Relaxed structures: Amm2 BaTiO3(100) on P21/c Ca3WO6(001)

2 cells of BaTiO3(100) on 1 of Ca3WO6(001), with [010] along [100]; the film is strained by +2.2% and −2.6% in the plane and +0.4% along its normal. The learned potential PET-MAD placed the film on the substrate, for up to three pairs of terminations. DFT then relaxed up to 6 Å on each side of the interface, with the rest of the substrate held and the rest of the film rigid, and the same atoms of each slab alone.

The interface (10 Ba, 15 Ca, 60 O, 10 Ti and 5 W atoms), relaxed in r2SCAN+rVV10:
100
Lattice="5.5181 0 0 0 5.8114 0 0 0 51.84" pbc="T T F"
O 0.948 4.418 6.741
O 1.636 1.131 7.271
Ca 2.792 3.073 7.31
W 0.288 5.799 7.709
O 4.601 1.487 7.903
O 4.194 4.713 8.015
Ca 3.065 0.414 9.37
Ca 5.452 3.156 9.43
O 0.895 5.412 9.38
O 2.243 2.666 9.615
O 3.798 4.499 10.909
O 4.402 1.844 10.99
W 2.839 2.919 11.425
Ca 0.091 5.791 11.499
O 1.284 3.922 11.846
O 1.936 1.302 12.008
O 3.485 3.217 13.237
Ca 0.178 2.558 13.385
Ca 2.752 5.464 13.482
O 4.964 0.311 13.63
O 0.994 4.208 14.859
O 1.647 1.016 15.021
W 0.073 0 15.425
Ca 2.833 2.906 15.425
O 4.019 4.796 15.829
O 4.671 1.604 15.992
O 0.702 5.5 17.22
Ca 2.913 0.348 17.369
Ca 5.487 3.253 17.465
O 2.18 2.595 17.614
O 3.729 4.51 18.842
O 4.381 1.89 19.005
Ca 0.049 0 19.409
W 2.808 2.906 19.409
O 1.235 3.922 19.813
O 1.887 1.302 19.975
O 3.457 3.232 21.187
Ca 0.133 2.56 21.371
Ca 2.686 5.46 21.477
O 4.907 0.307 21.582
O 0.915 4.2 22.897
O 1.59 0.972 23.026
Ca 2.824 2.877 23.331
W 5.479 0 23.376
O 3.877 4.866 23.736
O 4.682 1.66 23.887
O 0.448 5.537 25.27
Ca 2.77 0.305 25.41
O 2.334 2.645 25.44
Ca 0.039 3.14 25.473
O 4.243 1.355 27.031
O 4.075 4.284 27.017
Ti 2.721 2.993 27.186
Ti 0.051 0.055 27.251
O 1.429 1.23 27.354
O 1.319 4.178 27.36
O 2.814 2.779 29.248
Ba 5.513 2.852 29.241
O 5.449 5.695 29.206
Ba 2.767 5.763 29.24
Ti 5.51 0.031 31.23
O 1.352 1.298 31.199
O 4.153 1.296 31.236
Ti 2.765 2.943 31.197
O 1.397 4.216 31.196
O 4.129 4.21 31.233
O 2.753 2.779 33.206
Ba 0.003 2.857 33.206
O 5.512 5.684 33.206
Ba 2.762 5.762 33.206
Ti 0.012 0.03 35.2
O 1.343 1.307 35.199
O 4.154 1.319 35.2
Ti 2.771 2.936 35.2
O 1.395 4.225 35.2
O 4.102 4.213 35.199
O 2.753 2.779 37.193
Ba 0.003 2.857 37.193
O 5.512 5.684 37.193
Ba 2.762 5.762 37.193
Ti 0.012 0.03 39.186
O 1.343 1.307 39.186
O 4.154 1.319 39.186
Ti 2.771 2.936 39.186
O 1.395 4.225 39.186
O 4.102 4.213 39.186
O 2.754 2.779 41.159
Ba 0.002 2.858 41.151
O 5.513 5.684 41.159
Ba 2.761 5.764 41.151
Ti 0.002 0.006 43.206
O 1.361 1.328 43.193
O 4.147 1.329 43.193
Ti 2.761 2.912 43.206
O 1.388 4.234 43.193
O 4.12 4.233 43.193
O 2.754 2.776 45.101
Ba 0.003 2.871 45.062
O 5.513 5.681 45.101
Ba 2.762 5.777 45.062

The strained slab of Amm2 BaTiO3(100) alone (10 Ba, 30 O and 10 Ti atoms), relaxed in r2SCAN+rVV10:
50
Lattice="5.5181 0 0 0 5.8114 0 0 0 32" pbc="T T F"
O 1.352 1.231 7.07
O 4.159 1.231 7.07
O 1.4 4.136 7.07
O 4.112 4.136 7.07
Ti 5.514 0.042 7.186
Ti 2.756 2.948 7.185
Ba 5.515 2.848 8.982
Ba 2.755 5.754 8.982
O 2.756 2.77 9.063
O 5.514 5.675 9.063
Ti 5.514 0.046 11.072
O 1.358 1.29 11.058
O 4.153 1.291 11.057
Ti 2.756 2.952 11.072
O 1.394 4.197 11.057
O 4.117 4.196 11.058
O 2.75 2.777 13.042
Ba 0 2.855 13.043
O 5.509 5.683 13.042
Ba 2.759 5.761 13.043
Ti 0.009 0.029 15.036
O 1.34 1.306 15.036
O 4.151 1.317 15.036
Ti 2.768 2.934 15.036
O 1.392 4.223 15.036
O 4.099 4.211 15.036
O 2.75 2.777 17.029
Ba 0 2.855 17.029
O 5.509 5.683 17.029
Ba 2.759 5.761 17.029
Ti 0.009 0.029 19.023
O 1.34 1.306 19.022
O 4.151 1.317 19.023
Ti 2.768 2.934 19.023
O 1.392 4.223 19.023
O 4.099 4.211 19.022
O 2.751 2.777 20.995
Ba 0 2.857 20.988
O 5.51 5.683 20.995
Ba 2.759 5.762 20.988
Ti 5.518 0.005 23.042
O 1.359 1.326 23.03
O 4.144 1.327 23.03
Ti 2.758 2.91 23.042
O 1.385 4.233 23.03
O 4.118 4.232 23.03
O 2.751 2.774 24.937
Ba 0 2.87 24.898
O 5.51 5.68 24.937
Ba 2.759 5.775 24.898

The interface (10 Ba, 15 Ca, 60 O, 10 Ti and 5 W atoms), relaxed in r2SCAN+rVV10:
100
Lattice="5.5181 0 0 0 5.8114 0 0 0 51.2" pbc="T T F"
O 0.672 5.48 6.558
Ca 2.68 0.311 6.899
O 2.389 2.595 6.88
Ca 0.253 3.37 6.923
O 3.769 4.553 8.174
O 4.558 1.985 8.357
Ca 0.073 0.022 8.686
W 2.929 2.909 8.68
O 1.299 3.881 9.063
O 2.031 1.234 9.163
O 3.476 3.202 10.509
Ca 0.183 2.562 10.634
Ca 2.757 5.456 10.733
O 4.964 0.319 10.893
O 0.994 4.208 12.11
O 1.647 1.016 12.273
W 0.073 0 12.677
Ca 2.833 2.906 12.677
O 4.019 4.796 13.081
O 4.671 1.604 13.243
O 0.702 5.5 14.472
Ca 2.913 0.348 14.62
Ca 5.487 3.253 14.717
O 2.18 2.595 14.866
O 3.729 4.51 16.094
O 4.381 1.89 16.256
Ca 0.049 0 16.66
W 2.808 2.906 16.66
O 1.235 3.922 17.065
O 1.887 1.302 17.227
O 3.436 3.217 18.455
Ca 0.129 2.558 18.604
Ca 2.703 5.464 18.7
O 4.915 0.311 18.849
O 0.945 4.208 20.077
O 1.63 0.983 20.268
Ca 2.791 2.902 20.585
W 0.021 0.016 20.656
O 4.643 1.64 21.113
O 3.972 4.788 21.064
O 0.586 5.549 22.482
Ca 2.825 0.341 22.577
Ca 5.422 3.29 22.629
O 2.079 2.616 22.738
O 4.213 1.817 23.902
O 3.69 4.427 24.042
W 2.749 2.916 24.449
Ca 5.446 0.161 24.788
O 1.038 3.619 24.914
O 2.034 1.056 24.965
O 3.644 2.768 26.335
Ti 2.408 0.621 26.747
O 3.947 5.523 26.653
Ti 5.377 3.544 26.796
O 1.106 5.146 26.925
O 0.877 2.14 27.037
Ba 2.487 3.634 28.744
O 5.127 3.706 28.706
Ba 5.207 0.693 28.815
O 2.529 0.858 28.803
Ti 2.467 0.646 30.736
O 1.06 2.307 30.748
O 1.095 5.186 30.731
O 3.864 2.291 30.786
Ti 5.215 3.551 30.784
O 3.816 5.174 30.785
Ba 5.223 0.734 32.748
O 2.455 0.812 32.748
Ba 2.464 3.64 32.748
O 5.214 3.718 32.748
Ti 2.473 0.655 34.742
O 1.045 2.284 34.741
O 3.856 2.272 34.742
Ti 5.232 3.561 34.742
O 1.097 5.178 34.742
O 3.804 5.189 34.741
Ba 5.223 0.734 36.735
O 2.455 0.812 36.735
Ba 2.464 3.64 36.735
O 5.214 3.718 36.735
Ti 2.473 0.655 38.728
O 1.045 2.284 38.728
O 3.856 2.272 38.728
Ti 5.232 3.561 38.728
O 1.097 5.178 38.728
O 3.804 5.189 38.728
Ba 5.223 0.733 40.693
O 2.456 0.812 40.701
Ba 2.464 3.639 40.693
O 5.215 3.718 40.701
Ti 2.463 0.679 42.748
O 1.064 2.263 42.735
O 3.849 2.262 42.735
Ti 5.222 3.584 42.748
O 1.09 5.168 42.735
O 3.823 5.169 42.735
Ba 5.223 0.72 44.603
O 2.456 0.815 44.643
Ba 2.464 3.625 44.603
O 5.215 3.721 44.643

The interface (10 Ba, 15 Ca, 60 O, 10 Ti and 5 W atoms), relaxed in r2SCAN+rVV10:
100
Lattice="5.5181 0 0 0 5.8114 0 0 0 51.2" pbc="T T F"
O 0.672 5.48 6.503
Ca 2.68 0.311 6.843
O 2.389 2.595 6.825
Ca 0.253 3.37 6.868
O 3.769 4.553 8.119
O 4.558 1.985 8.302
Ca 0.073 0.022 8.631
W 2.929 2.909 8.625
O 1.299 3.881 9.008
O 2.031 1.234 9.108
O 3.476 3.202 10.453
Ca 0.183 2.562 10.579
Ca 2.757 5.456 10.678
O 4.964 0.319 10.838
O 0.994 4.208 12.055
O 1.647 1.016 12.217
W 0.073 0 12.621
Ca 2.833 2.906 12.621
O 4.019 4.796 13.026
O 4.671 1.604 13.188
O 0.702 5.5 14.416
Ca 2.913 0.348 14.565
Ca 5.487 3.253 14.662
O 2.18 2.595 14.81
O 3.729 4.51 16.039
O 4.381 1.89 16.201
Ca 0.049 0 16.605
W 2.808 2.906 16.605
O 1.235 3.922 17.009
O 1.887 1.302 17.171
O 3.436 3.217 18.4
Ca 0.129 2.558 18.549
Ca 2.703 5.464 18.645
O 4.915 0.311 18.794
O 0.945 4.208 20.022
O 1.592 1.014 20.183
Ca 2.81 2.893 20.557
W 0.022 5.806 20.592
O 3.97 4.797 21.022
O 4.639 1.601 21.174
O 0.652 5.49 22.377
Ca 2.841 0.324 22.593
O 2.243 2.663 22.713
Ca 5.463 3.234 22.663
O 3.731 4.476 24.196
O 4.342 1.899 24.28
W 2.703 2.881 24.538
Ca 0.015 0.012 24.551
O 1.836 1.222 24.792
O 1.161 3.91 24.759
O 2.905 2.914 26.555
Ba 0.035 2.752 26.762
Ba 2.77 5.673 26.752
O 5.476 5.766 26.884
O 1.443 1.447 28.708
O 1.411 4.307 28.726
Ti 0.019 5.58 28.713
O 4.126 1.425 28.762
Ti 2.802 2.71 28.804
O 4.179 4.284 28.78
Ba 0.03 2.767 30.748
O 2.78 2.839 30.727
Ba 2.784 5.676 30.745
O 0.04 5.768 30.773
O 1.444 1.415 32.734
O 4.151 1.403 32.735
Ti 2.774 2.692 32.735
O 1.391 4.309 32.735
O 4.203 4.321 32.734
Ti 0.015 5.598 32.735
Ba 0.024 2.771 34.728
O 2.792 2.849 34.728
Ba 2.783 5.677 34.728
O 0.033 5.755 34.728
O 1.444 1.415 36.721
O 4.151 1.403 36.721
Ti 2.774 2.692 36.722
O 1.391 4.309 36.721
O 4.203 4.321 36.721
Ti 0.015 5.598 36.722
Ba 0.024 2.771 38.715
O 2.792 2.849 38.715
Ba 2.783 5.677 38.715
O 0.033 5.755 38.715
O 1.427 1.429 40.699
O 4.147 1.43 40.699
Ti 2.787 2.674 40.683
O 1.388 4.336 40.699
O 4.187 4.335 40.699
Ti 0.028 5.579 40.683
O 2.787 2.852 42.69
O 0.028 5.758 42.69
Ba 0.027 2.776 42.77
Ba 2.786 5.681 42.77
Ti 2.784 2.677 44.573
Ti 0.025 5.582 44.573
O 1.432 1.487 44.697
O 4.14 1.488 44.695
O 1.381 4.393 44.695
O 4.191 4.393 44.697

The strained slab of Amm2 BaTiO3(100) alone (10 Ba, 30 O and 10 Ti atoms), relaxed in r2SCAN+rVV10:
50
Lattice="5.5181 0 0 0 5.8114 0 0 0 32" pbc="T T F"
Ba 0.029 2.759 7.099
O 2.789 2.853 7.057
Ba 2.788 5.664 7.099
O 0.03 5.759 7.057
O 1.421 1.399 8.972
O 4.156 1.398 8.971
Ti 2.788 2.716 8.956
O 1.397 4.304 8.971
O 4.18 4.304 8.971
Ti 0.029 5.622 8.956
Ba 0.026 2.769 11.01
O 2.791 2.849 10.995
Ba 2.786 5.675 11.01
O 0.032 5.754 10.995
O 1.444 1.415 12.975
O 4.151 1.403 12.975
Ti 2.774 2.692 12.976
O 1.391 4.309 12.975
O 4.203 4.321 12.975
Ti 0.015 5.598 12.976
Ba 0.024 2.771 14.969
O 2.792 2.849 14.969
Ba 2.783 5.677 14.969
O 0.033 5.755 14.969
O 1.444 1.415 16.962
O 4.151 1.403 16.962
Ti 2.774 2.692 16.962
O 1.391 4.309 16.962
O 4.203 4.321 16.962
Ti 0.015 5.598 16.962
Ba 0.024 2.771 18.956
O 2.792 2.849 18.956
Ba 2.783 5.677 18.956
O 0.033 5.755 18.956
O 1.427 1.429 20.94
O 4.147 1.43 20.94
Ti 2.787 2.674 20.924
O 1.388 4.336 20.94
O 4.187 4.335 20.94
Ti 0.028 5.579 20.924
O 2.787 2.852 22.93
O 0.028 5.758 22.93
Ba 0.027 2.776 23.011
Ba 2.786 5.681 23.011
Ti 2.784 2.677 24.814
Ti 0.025 5.582 24.814
O 1.432 1.487 24.938
O 4.14 1.488 24.936
O 1.381 4.393 24.936
O 4.191 4.393 24.938
